Relaxed surfaces of K3DyAs2O8 (P-3m1)

Miller indices refer to the conventional cell with roughly a = 5.9 Å, c = 7.7 Å. A slab's termination, or an adsorbate's site, needn't be the most stable one. Unless it was free, the lattice is the bulk crystal's, which may come from another functional.

A (0001) slab (4 As, 2 Dy, 6 K and 16 O atoms), relaxed in RPBE with the first 18 atoms held:
28
Lattice="5.9914 0 0 0 10.3775 0 0 0 23.6044" pbc="T T F"
K 0 3.459 10.031
K 2.996 8.648 10.031
O 1.593 0.92 10.456
O 4.399 0.92 10.456
O 2.996 3.35 10.456
O 1.403 6.108 10.456
O 4.588 6.108 10.456
O 0 8.538 10.456
Dy 0 0 11.802
Dy 2.996 5.189 11.802
O 0 1.839 13.149
O 1.403 4.269 13.149
O 4.588 4.269 13.149
O 2.996 7.028 13.149
O 1.593 9.458 13.149
O 4.399 9.458 13.149
K 2.996 1.73 13.573
K 0 6.918 13.573
K 0 10.095 7.969
O 2.996 1.538 8.144
O 0 7.135 8.147
As 2.996 1.729 9.815
As 0 6.915 9.812
As 0 3.46 13.789
As 2.996 8.651 13.793
O 0 3.65 15.461
O 2.996 8.432 15.458
K 2.996 5.471 15.635

A (0001) slab (4 As, 2 Dy, 6 K and 16 O atoms), relaxed in RPBE with the first 15 atoms held:
28
Lattice="5.9914 0 0 0 10.3775 0 0 0 23.6044" pbc="T T F"
K 0 10.095 6.719
O 2.996 1.538 6.894
O 0 7.135 6.897
As 2.996 1.729 8.565
As 0 6.915 8.562
K 0 3.459 8.781
K 2.996 8.648 8.781
O 1.593 0.92 9.206
O 4.399 0.92 9.206
O 2.996 3.35 9.206
O 1.403 6.108 9.206
O 4.588 6.108 9.206
O 0 8.538 9.206
Dy 0 0 10.552
Dy 2.996 5.189 10.552
O 2.996 7.055 11.73
O 0 1.939 11.879
O 1.413 4.35 11.945
O 4.578 4.35 11.945
O 1.615 9.469 11.878
O 4.377 9.469 11.878
K 0 7.012 12.036
K 2.996 1.646 12.426
As 2.996 8.617 12.493
As 0 3.533 12.563
O 2.996 8.329 14.144
O 0 3.655 14.24
K 2.996 5.453 14.355

A (0001) slab with H added as an adsorbate (4 As, 2 Dy, 1 H, 6 K and 16 O atoms, net moment 1 μB), relaxed in RPBE with the first 15 atoms held:
29
Lattice="5.9914 0 0 0 10.3775 0 0 0 23.6044" pbc="T T F"
K 0 10.095 6.719
O 2.996 1.538 6.894
O 0 7.135 6.897
As 2.996 1.729 8.565
As 0 6.915 8.562
K 0 3.459 8.781
K 2.996 8.648 8.781
O 1.593 0.92 9.206
O 4.399 0.92 9.206
O 2.996 3.35 9.206
O 1.403 6.108 9.206
O 4.588 6.108 9.206
O 0 8.538 9.206
Dy 0 0 10.552
Dy 2.996 5.189 10.552
O 4.689 4.336 11.793
O 1.622 9.439 11.829
O 4.376 9.399 11.769
O 5.99 1.88 11.874
O 2.918 6.99 11.883
O 1.52 4.203 12.034
K 3 1.627 12.083
K 0 7.015 12.123
As 0.018 3.478 12.537
As 3.034 8.603 12.567
O 5.811 3.582 14.206
K 3.375 5.084 14.336
O 4.143 7.684 14.25
H 4.364 8.43 14.835

A (0001) slab with H added as an adsorbate (4 As, 2 Dy, 1 H, 6 K and 16 O atoms, net moment 1 μB), relaxed in RPBE with the first 15 atoms held:
29
Lattice="5.9914 0 0 0 10.3775 0 0 0 23.6044" pbc="T T F"
K 0 10.095 6.719
O 2.996 1.538 6.894
O 0 7.135 6.897
As 2.996 1.729 8.565
As 0 6.915 8.562
K 0 3.459 8.781
K 2.996 8.648 8.781
O 1.593 0.92 9.206
O 4.399 0.92 9.206
O 2.996 3.35 9.206
O 1.403 6.108 9.206
O 4.588 6.108 9.206
O 0 8.538 9.206
Dy 0 0 10.552
Dy 2.996 5.189 10.552
O 0.045 1.913 11.796
O 1.307 4.381 11.824
O 3.059 7.019 11.839
O 1.651 9.426 11.758
O 4.485 4.218 12.008
K 5.792 6.931 12.018
K 2.972 1.57 12.204
O 4.629 9.642 12.218
As 5.978 3.481 12.514
As 2.559 8.384 12.844
H 5.1 9.705 13.065
O 1.503 7.689 14.029
O 0.156 3.506 14.188
K 2.389 5.128 14.437

A (0001) slab (4 As, 2 Dy, 6 K and 16 O atoms), relaxed in RPBE with the first 15 atoms held:
28
Lattice="5.9914 0 0 0 10.3775 0 0 0 23.6044" pbc="T T F"
K 0 10.095 6.719
O 2.996 1.538 6.894
O 0 7.135 6.897
As 2.996 1.729 8.565
As 0 6.915 8.562
K 0 3.459 8.781
K 2.996 8.648 8.781
O 1.593 0.92 9.206
O 4.399 0.92 9.206
O 2.996 3.35 9.206
O 1.403 6.108 9.206
O 4.588 6.108 9.206
O 0 8.538 9.206
Dy 0 0 10.552
Dy 2.996 5.189 10.552
O 2.989 7.043 11.745
O 4.728 4.411 11.75
O 0.02 1.93 11.884
O 1.618 9.462 11.897
O 4.379 9.458 11.859
K 0.028 7.019 12.034
O 1.535 4.274 12.108
K 3.022 1.633 12.48
As 0.011 3.533 12.545
As 3.006 8.611 12.497
O 3.051 8.334 14.149
O 5.718 3.665 14.2
K 3.269 5.442 14.358

A (0001) slab (8 As, 4 Dy, 12 K and 32 O atoms), relaxed in r2SCAN with the first 26 atoms held:
56
Lattice="5.8595 0 0 0 10.1489 0 0 0 30.8445" pbc="T T F"
O 0 1.808 12.92
O 1.364 4.17 12.92
O 4.496 4.17 12.92
O 2.93 6.883 12.92
O 1.566 9.245 12.92
O 4.293 9.245 12.92
K 2.93 1.691 13.126
K 0 6.766 13.126
As 0 3.383 13.56
As 2.93 8.457 13.56
O 0 3.383 15.199
O 2.93 8.457 15.199
K 0 0 15.422
K 2.93 5.074 15.422
O 2.93 1.691 15.645
O 0 6.766 15.645
As 2.93 1.691 17.285
As 0 6.766 17.285
K 0 3.383 17.719
K 2.93 8.457 17.719
O 1.566 0.904 17.925
O 4.293 0.904 17.925
O 2.93 3.266 17.925
O 1.364 5.979 17.925
O 4.496 5.979 17.925
O 0 8.34 17.925
O 2.93 1.424 7.987
K 0 9.938 7.951
O 0 7.164 8.072
As 2.93 1.596 9.624
As 0 6.807 9.676
K 0 3.418 10.064
K 2.93 8.368 10.217
O 1.547 0.825 10.273
O 4.312 0.825 10.273
O 2.93 3.167 10.292
O 1.348 5.951 10.274
O 4.511 5.951 10.274
O 0 8.302 10.497
Dy 2.93 5.043 11.548
Dy 0 0.002 11.652
Dy 2.93 5.072 19.192
Dy 0 0.031 19.297
O 2.93 6.921 20.347
O 0 1.908 20.552
O 1.382 4.249 20.572
O 4.477 4.249 20.572
K 0 6.855 20.628
O 1.581 9.272 20.57
O 4.278 9.272 20.57
K 2.93 1.656 20.781
As 0 3.479 21.22
As 2.93 8.417 21.168
O 2.93 8.06 22.773
O 0 3.65 22.858
K 2.93 5.285 22.894

A (01-12) slab (8 As, 4 Dy, 12 K and 32 O atoms), relaxed in r2SCAN with the first 26 atoms held:
56
Lattice="5.8595 0 0 0 12.7045 0 0 0 28.4314" pbc="T T F"
O 0 2.95 11.778
K 2.93 2.733 11.872
As 0 8.882 12.142
O 1.364 7.868 12.18
O 4.496 7.868 12.18
K 0 0 12.689
Dy 2.93 6.352 12.689
As 0 3.823 13.236
O 1.364 4.837 13.199
O 4.496 4.837 13.199
K 2.93 9.972 13.507
O 0 9.754 13.601
O 2.93 1.217 13.885
O 0 2.837 14.546
O 2.93 7.004 14.831
K 0 6.786 14.925
As 2.93 0.231 15.195
O 1.566 11.921 15.233
O 4.293 11.921 15.233
K 2.93 4.054 15.742
Dy 0 10.406 15.742
As 2.93 7.877 16.289
O 1.566 8.891 16.251
O 4.293 8.891 16.251
K 0 1.321 16.559
O 2.93 1.104 16.653
O 2.93 6.012 8.005
K 0 11.414 8.762
O 2.93 11.407 8.8
As 2.93 4.829 9.136
O 1.549 3.828 9.207
O 4.311 3.828 9.207
Dy 0 2.374 9.723
O 1.53 0.765 10.027
O 4.33 0.765 10.027
K 2.93 9.002 9.955
As 2.93 12.461 10.106
K 0 5.942 10.257
O 2.93 5.61 10.674
O 0 9.768 10.741
O 2.93 11.627 11.556
O 0 5.131 16.875
O 2.93 6.991 17.69
O 0 11.148 17.758
K 2.93 10.816 18.174
As 0 4.298 18.326
O 1.4 3.288 18.404
O 4.459 3.288 18.404
K 0 7.756 18.477
Dy 2.93 1.68 18.708
O 1.381 0.226 19.224
O 4.478 0.226 19.224
As 0 11.929 19.295
O 0 5.351 19.631
K 2.93 5.345 19.669
O 0 10.746 20.426

A (0001) slab (12 As, 6 Dy, 18 K and 48 O atoms), relaxed in r2SCAN with the first 34 atoms held:
84
Lattice="5.8595 0 0 0 10.1489 0 0 0 38.4868" pbc="T T F"
O 0 3.383 15.199
O 2.93 8.457 15.199
K 0 0 15.422
K 2.93 5.074 15.422
O 2.93 1.691 15.645
O 0 6.766 15.645
As 2.93 1.691 17.285
As 0 6.766 17.285
K 0 3.383 17.719
K 2.93 8.457 17.719
O 1.566 0.904 17.925
O 4.293 0.904 17.925
O 2.93 3.266 17.925
O 1.364 5.979 17.925
O 4.496 5.979 17.925
O 0 8.34 17.925
Dy 0 0 19.243
Dy 2.93 5.074 19.243
O 0 1.808 20.562
O 1.364 4.17 20.562
O 4.496 4.17 20.562
O 2.93 6.883 20.562
O 1.566 9.245 20.562
O 4.293 9.245 20.562
K 2.93 1.691 20.768
K 0 6.766 20.768
As 0 3.383 21.202
As 2.93 8.457 21.202
O 0 3.383 22.842
O 2.93 8.457 22.842
K 0 0 23.065
K 2.93 5.074 23.065
O 2.93 1.691 23.287
O 0 6.766 23.287
K 0 0.088 7.934
O 2.93 1.717 8.013
O 0 7.55 8.191
As 2.93 1.725 9.66
As 0 6.977 9.736
K 0 3.549 10.082
K 2.93 8.482 10.107
O 1.549 0.889 10.23
O 4.311 0.889 10.23
O 1.35 6.044 10.195
O 4.509 6.044 10.195
O 2.93 3.243 10.449
O 0 8.346 10.754
Dy 2.93 5.233 11.544
Dy 0 0.174 11.695
O 0 2.133 12.722
O 2.93 7.196 12.687
O 1.376 4.459 13.002
O 4.484 4.459 13.002
K 2.93 1.913 13.14
O 1.565 9.551 13.07
O 4.294 9.551 13.07
K 0 6.969 13.152
As 0 3.615 13.566
As 2.93 8.664 13.571
As 2.93 1.46 24.921
As 0 6.56 24.916
K 0 3.162 25.346
K 2.93 8.254 25.334
O 1.364 5.673 25.417
O 4.495 5.673 25.417
O 1.554 0.615 25.484
O 4.305 0.615 25.484
O 2.93 2.941 25.765
O 0 8.027 25.8
Dy 2.93 4.901 26.791
Dy 0 9.991 26.943
O 2.93 6.878 27.732
O 0 1.831 28.037
O 1.381 4.185 28.256
O 4.479 4.185 28.256
O 1.58 9.179 28.292
O 4.28 9.179 28.292
K 2.93 1.526 28.404
K 0 6.741 28.38
As 0 3.349 28.827
As 2.93 8.247 28.751
O 2.93 7.673 30.296
O 0 3.357 30.474
K 2.93 4.986 30.553
